Relaxed structures from a DFT study of Al(N(CH3)2)Cl adsorbed on Al/Rh-terminated RhAl(110)

They can include metastable forms and reference structures, such as a clean host or a free molecule. Learned potentials proposed many of the starting structures, and made any amorphous part.

A slab (Al33C2ClH6NRh32), relaxed in rev-vdW-DF2 with the first 32 atoms held:
75
Lattice="10.3569 0 0 -3.4523 9.7646 0 0 0 25" pbc="T T F"
Rh 0.863 1.221 6
Al 3.452 1.221 6
Rh 6.042 1.221 6
Al 8.631 1.221 6
Al 0 3.662 6
Rh 2.589 3.662 6
Al 5.178 3.662 6
Rh 7.768 3.662 6
Rh -0.863 6.103 6
Al 1.726 6.103 6
Rh 4.315 6.103 6
Al 6.905 6.103 6
Al -1.726 8.544 6
Rh 0.863 8.544 6
Al 3.452 8.544 6
Rh 6.042 8.544 6
Al 0 0 8.114
Rh 2.589 0 8.114
Al 5.178 0 8.114
Rh 7.768 0 8.114
Rh -0.863 2.441 8.114
Al 1.726 2.441 8.114
Rh 4.315 2.441 8.114
Al 6.905 2.441 8.114
Al -1.726 4.882 8.114
Rh 0.863 4.882 8.114
Al 3.452 4.882 8.114
Rh 6.042 4.882 8.114
Rh -2.589 7.324 8.114
Al 0 7.324 8.114
Rh 2.589 7.324 8.114
Al 5.179 7.324 8.114
Rh 0.873 1.215 10.181
Al 3.45 1.217 10.243
Rh 6.041 1.232 10.202
Al 8.628 1.223 10.249
Al -0.002 3.664 10.232
Rh 2.59 3.659 10.182
Rh 7.757 3.659 10.202
Rh -0.87 6.109 10.186
Al 1.722 6.106 10.242
Rh 4.318 6.103 10.182
Al 6.908 6.106 10.243
Rh 0.855 8.548 10.186
Al 3.45 8.545 10.232
Rh 6.05 8.537 10.181
Al 5.185 3.657 10.265
Al -1.727 8.545 10.254
Rh -0.831 2.439 12.23
Rh 0.845 4.885 12.238
Rh 2.58 7.34 12.238
Rh 4.328 9.735 12.231
Rh 2.595 0.013 12.26
Rh 4.325 2.473 12.296
Rh 6.015 4.863 12.296
Rh 7.758 7.314 12.26
Al 5.184 0.036 12.421
Al 3.412 4.911 12.397
Al 8.599 4.865 12.421
Al -0.003 7.326 12.428
Al -3.451 9.764 12.412
Al 1.756 2.46 12.468
Al 5.171 7.289 12.468
Al 7.005 2.37 12.789
Al 5.208 3.643 14.358
N 6.747 2.552 14.811
H 5.569 0.798 15.086
H 8.014 4.244 15.086
H 7.299 0.602 15.486
C 6.443 1.297 15.532
H 8.77 2.675 15.487
C 7.831 3.254 15.533
Cl 4.239 4.33 16.135
H 6.21 1.511 16.589
H 7.551 3.404 16.589

A slab (Al33C2ClH6NRh32), relaxed in rev-vdW-DF2 with the first 32 atoms held:
75
Lattice="10.3569 0 0 -3.4523 9.7646 0 0 0 25" pbc="T T F"
Rh 0.863 1.221 6
Al 3.452 1.221 6
Rh 6.042 1.221 6
Al 8.631 1.221 6
Al 0 3.662 6
Rh 2.589 3.662 6
Al 5.178 3.662 6
Rh 7.768 3.662 6
Rh -0.863 6.103 6
Al 1.726 6.103 6
Rh 4.315 6.103 6
Al 6.905 6.103 6
Al -1.726 8.544 6
Rh 0.863 8.544 6
Al 3.452 8.544 6
Rh 6.042 8.544 6
Al 0 0 8.114
Rh 2.589 0 8.114
Al 5.178 0 8.114
Rh 7.768 0 8.114
Rh -0.863 2.441 8.114
Al 1.726 2.441 8.114
Rh 4.315 2.441 8.114
Al 6.905 2.441 8.114
Al -1.726 4.882 8.114
Rh 0.863 4.882 8.114
Al 3.452 4.882 8.114
Rh 6.042 4.882 8.114
Rh -2.589 7.324 8.114
Al 0 7.324 8.114
Rh 2.589 7.324 8.114
Al 5.179 7.324 8.114
Rh 0.871 1.213 10.178
Rh 6.012 1.24 10.205
Al 8.633 1.22 10.243
Rh 2.616 3.641 10.204
Al -0.003 3.661 10.242
Rh 7.756 3.676 10.187
Rh -0.864 6.104 10.186
Al 1.724 6.106 10.243
Rh 4.333 6.097 10.186
Al 6.915 6.118 10.244
Rh 0.853 8.55 10.178
Al 3.452 8.542 10.242
Rh 6.043 8.544 10.186
Al 3.45 1.219 10.283
Al 5.168 3.648 10.284
Al -1.73 8.539 10.252
Rh -0.846 2.437 12.242
Rh 0.857 4.875 12.244
Rh 2.58 7.338 12.242
Rh 4.311 9.756 12.245
Rh 6.027 4.863 12.321
Rh 7.758 7.31 12.26
Rh -0.876 9.747 12.267
Al 1.711 2.433 12.387
Al 6.966 2.433 12.367
Al 3.426 4.939 12.366
Al -0.003 7.305 12.438
Al 1.724 9.749 12.389
Al 6.888 9.756 12.438
Rh 4.313 2.439 12.451
Al 8.623 4.872 12.47
Al 5.171 7.313 12.471
Al 5.522 4.126 14.508
N 4.404 2.599 14.736
H 6.043 1.255 15.007
H 2.624 3.757 14.986
H 4.434 0.551 15.33
H 2.438 2.014 15.323
C 5.047 1.464 15.429
C 3.123 2.875 15.418
Cl 6.078 4.835 16.441
H 5.167 1.691 16.504
H 3.297 3.066 16.493

A slab (Al33C2ClH6NRh32), relaxed in rev-vdW-DF2 with the first 32 atoms held:
75
Lattice="10.3569 0 0 -3.4523 9.7646 0 0 0 25" pbc="T T F"
Rh 0.863 1.221 6
Al 3.452 1.221 6
Rh 6.042 1.221 6
Al 8.631 1.221 6
Al 0 3.662 6
Rh 2.589 3.662 6
Al 5.178 3.662 6
Rh 7.768 3.662 6
Rh -0.863 6.103 6
Al 1.726 6.103 6
Rh 4.315 6.103 6
Al 6.905 6.103 6
Al -1.726 8.544 6
Rh 0.863 8.544 6
Al 3.452 8.544 6
Rh 6.042 8.544 6
Al 0 0 8.114
Rh 2.589 0 8.114
Al 5.178 0 8.114
Rh 7.768 0 8.114
Rh -0.863 2.441 8.114
Al 1.726 2.441 8.114
Rh 4.315 2.441 8.114
Al 6.905 2.441 8.114
Al -1.726 4.882 8.114
Rh 0.863 4.882 8.114
Al 3.452 4.882 8.114
Rh 6.042 4.882 8.114
Rh -2.589 7.324 8.114
Al 0 7.324 8.114
Rh 2.589 7.324 8.114
Al 5.179 7.324 8.114
Rh 0.873 1.215 10.181
Rh 6.041 1.221 10.188
Al 8.632 1.223 10.243
Al 5.167 3.646 10.241
Al 0.002 3.658 10.244
Rh 2.59 3.661 10.188
Rh 7.754 3.667 10.184
Rh -0.878 6.115 10.203
Al 1.729 6.105 10.243
Rh 4.325 6.091 10.184
Al 3.449 8.545 10.244
Rh 6.058 8.534 10.203
Rh 0.854 8.552 10.181
Al 3.456 1.225 10.254
Al 6.915 6.117 10.262
Al -1.725 8.545 10.271
Rh 7.771 0.007 12.248
Rh -0.853 2.43 12.242
Rh 0.869 4.888 12.248
Rh 2.576 7.329 12.243
Rh 2.599 0.013 12.263
Rh 4.325 2.454 12.265
Rh 6.052 4.897 12.3
Rh 7.766 7.32 12.348
Al -0.007 0.017 12.409
Al 5.192 0.009 12.437
Al 1.731 2.457 12.437
Al -1.707 4.829 12.394
Al 0.019 7.323 12.409
Al 5.123 7.324 12.395
Al 6.919 2.458 12.459
Al 3.463 4.901 12.457
Al 6.395 5.385 14.596
Cl 7.684 7.175 15.001
H 4.784 3.131 15.201
C 5.031 3.492 16.214
N 5.875 4.675 16.151
H 4.079 3.705 16.738
H 5.532 2.666 16.754
H 6.851 6.067 17.407
C 6.218 5.173 17.474
H 5.309 5.437 18.046
H 6.765 4.408 18.058

A slab (Al33C2ClH6NRh32), relaxed in rev-vdW-DF2 with the first 32 atoms held:
75
Lattice="10.3569 0 0 -3.4523 9.7646 0 0 0 25" pbc="T T F"
Rh 0.863 1.221 6
Al 3.452 1.221 6
Rh 6.042 1.221 6
Al 8.631 1.221 6
Al 0 3.662 6
Rh 2.589 3.662 6
Al 5.178 3.662 6
Rh 7.768 3.662 6
Rh -0.863 6.103 6
Al 1.726 6.103 6
Rh 4.315 6.103 6
Al 6.905 6.103 6
Al -1.726 8.544 6
Rh 0.863 8.544 6
Al 3.452 8.544 6
Rh 6.042 8.544 6
Al 0 0 8.114
Rh 2.589 0 8.114
Al 5.178 0 8.114
Rh 7.768 0 8.114
Rh -0.863 2.441 8.114
Al 1.726 2.441 8.114
Rh 4.315 2.441 8.114
Al 6.905 2.441 8.114
Al -1.726 4.882 8.114
Rh 0.863 4.882 8.114
Al 3.452 4.882 8.114
Rh 6.042 4.882 8.114
Rh -2.589 7.324 8.114
Al 0 7.324 8.114
Rh 2.589 7.324 8.114
Al 5.179 7.324 8.114
Rh 0.871 1.221 10.206
Rh 6.038 1.228 10.182
Al 8.629 1.216 10.234
Al -0.003 3.664 10.241
Rh 2.593 3.654 10.204
Rh 7.759 3.667 10.183
Rh -0.871 6.11 10.182
Al 1.73 6.105 10.234
Rh 4.322 6.097 10.186
Rh 0.856 8.544 10.183
Al 3.458 8.54 10.24
Rh 6.05 8.539 10.185
Al 3.45 1.221 10.262
Al 5.179 3.665 10.253
Al 6.904 6.104 10.252
Al -1.728 8.543 10.253
Rh 9.457 2.438 12.228
Rh 0.854 4.916 12.227
Rh 2.596 7.312 12.239
Rh 4.327 9.762 12.238
Rh 2.613 0.03 12.311
Rh 4.293 2.408 12.314
Rh 6.038 4.875 12.263
Rh -2.582 7.33 12.263
Al 0.015 0 12.45
Al 8.626 4.886 12.406
Al 5.177 7.326 12.434
Al 1.757 9.742 12.372
Al 6.87 2.425 12.464
Al 1.661 2.487 12.519
Al 3.456 4.864 12.452
Al 0.005 7.357 12.464
Al 3.397 1.297 14.408
H 2.387 9.637 14.94
Cl 1.589 2.52 15.071
N 4.145 0.683 15.932
C 1.934 9.697 15.944
H 1.782 8.658 16.298
H 6.135 0.407 16.607
C 3.591 0.812 17.268
H 2.649 1.373 17.256
H -0.057 9.581 17.713
H 4.298 1.336 17.94

A slab (Al33C2ClH6NRh32), relaxed in rev-vdW-DF2 with the first 32 atoms held:
75
Lattice="10.3569 0 0 -3.4523 9.7646 0 0 0 25" pbc="T T F"
Rh 0.863 1.221 6
Al 3.452 1.221 6
Rh 6.042 1.221 6
Al 8.631 1.221 6
Al 0 3.662 6
Rh 2.589 3.662 6
Al 5.178 3.662 6
Rh 7.768 3.662 6
Rh -0.863 6.103 6
Al 1.726 6.103 6
Rh 4.315 6.103 6
Al 6.905 6.103 6
Al -1.726 8.544 6
Rh 0.863 8.544 6
Al 3.452 8.544 6
Rh 6.042 8.544 6
Al 0 0 8.114
Rh 2.589 0 8.114
Al 5.178 0 8.114
Rh 7.768 0 8.114
Rh -0.863 2.441 8.114
Al 1.726 2.441 8.114
Rh 4.315 2.441 8.114
Al 6.905 2.441 8.114
Al -1.726 4.882 8.114
Rh 0.863 4.882 8.114
Al 3.452 4.882 8.114
Rh 6.042 4.882 8.114
Rh -2.589 7.324 8.114
Al 0 7.324 8.114
Rh 2.589 7.324 8.114
Al 5.179 7.324 8.114
Rh 0.862 1.22 10.188
Al 3.453 1.223 10.243
Rh 6.052 1.215 10.181
Al -0.012 3.645 10.24
Rh 2.575 3.667 10.184
Al 5.18 3.658 10.244
Rh 7.768 3.661 10.188
Rh -0.854 6.091 10.184
Rh 4.3 6.115 10.203
Al 6.907 6.104 10.243
Al -1.73 8.545 10.244
Rh 0.88 8.534 10.203
Rh 6.033 8.552 10.181
Al 8.634 1.225 10.254
Al 1.736 6.117 10.262
Al 3.453 8.545 10.271
Rh 2.592 0.007 12.248
Rh 4.325 2.43 12.243
Rh 6.047 4.887 12.248
Rh 7.754 7.329 12.242
Rh 7.777 0.013 12.263
Rh -0.854 2.454 12.264
Rh 0.873 4.897 12.299
Rh 2.586 7.319 12.348
Al 0.013 0.009 12.437
Al 5.172 0.017 12.409
Al 6.909 2.457 12.437
Al 3.471 4.829 12.394
Al -0.056 7.323 12.395
Al 5.197 7.323 12.409
Al 1.74 2.457 12.457
Al -1.716 4.9 12.458
Al 1.219 5.373 14.595
Cl 2.484 7.18 15
H -0.371 3.101 15.198
N 0.726 4.641 16.149
C -0.108 3.451 16.211
H 0.411 2.623 16.73
H -1.052 3.649 16.755
H 1.712 6.025 17.406
C 1.084 5.127 17.472
H 1.642 4.358 18.04
H 0.182 5.38 18.061
